Relaxed structures from a DFT study of Ni3Si2 (Cmcm)

They can include metastable forms and reference structures, such as a clean host or a free molecule. Learned potentials proposed many of the starting structures, and made any amorphous part.

A crystal (Ni3Si2), relaxed in rev-vdW-DF2:
{"group": "Cmcm", "cell": {"a": 12.217, "b": 10.789, "c": 6.908}, "sites": [["Ni", "4a", 0, 0, 0], ["Ni", "4c", 0, 0.383, 0.25], ["Ni", "8f", 0, 0.2357, 0.5615], ["Ni", "8g", 0.181, 0.4959, 0.75], ["Ni", "8g", 0.1979, 0.246, 0.75], ["Ni", "16h", 0.1721, 0.1188, 0.0609], ["Si", "4c", 0, 0.1565, 0.25], ["Si", "4c", 0, 0.4084, 0.75], ["Si", "8g", 0.1195, 0.057, 0.75], ["Si", "16h", 0.1518, 0.3424, 0.0402]]}

A crystal (Ni3Si2), relaxed in rev-vdW-DF2:
{"group": "Pnma", "cell": {"a": 6.466, "b": 4.866, "c": 7.488}, "sites": [["Ni", "4c", 0.0878, 0.75, 0.3698], ["Ni", "8d", 0.2482, 0.0014, 0.1203], ["Si", "4c", 0.0614, 0.25, 0.9062], ["Si", "4c", 0.0935, 0.25, 0.3626]]}
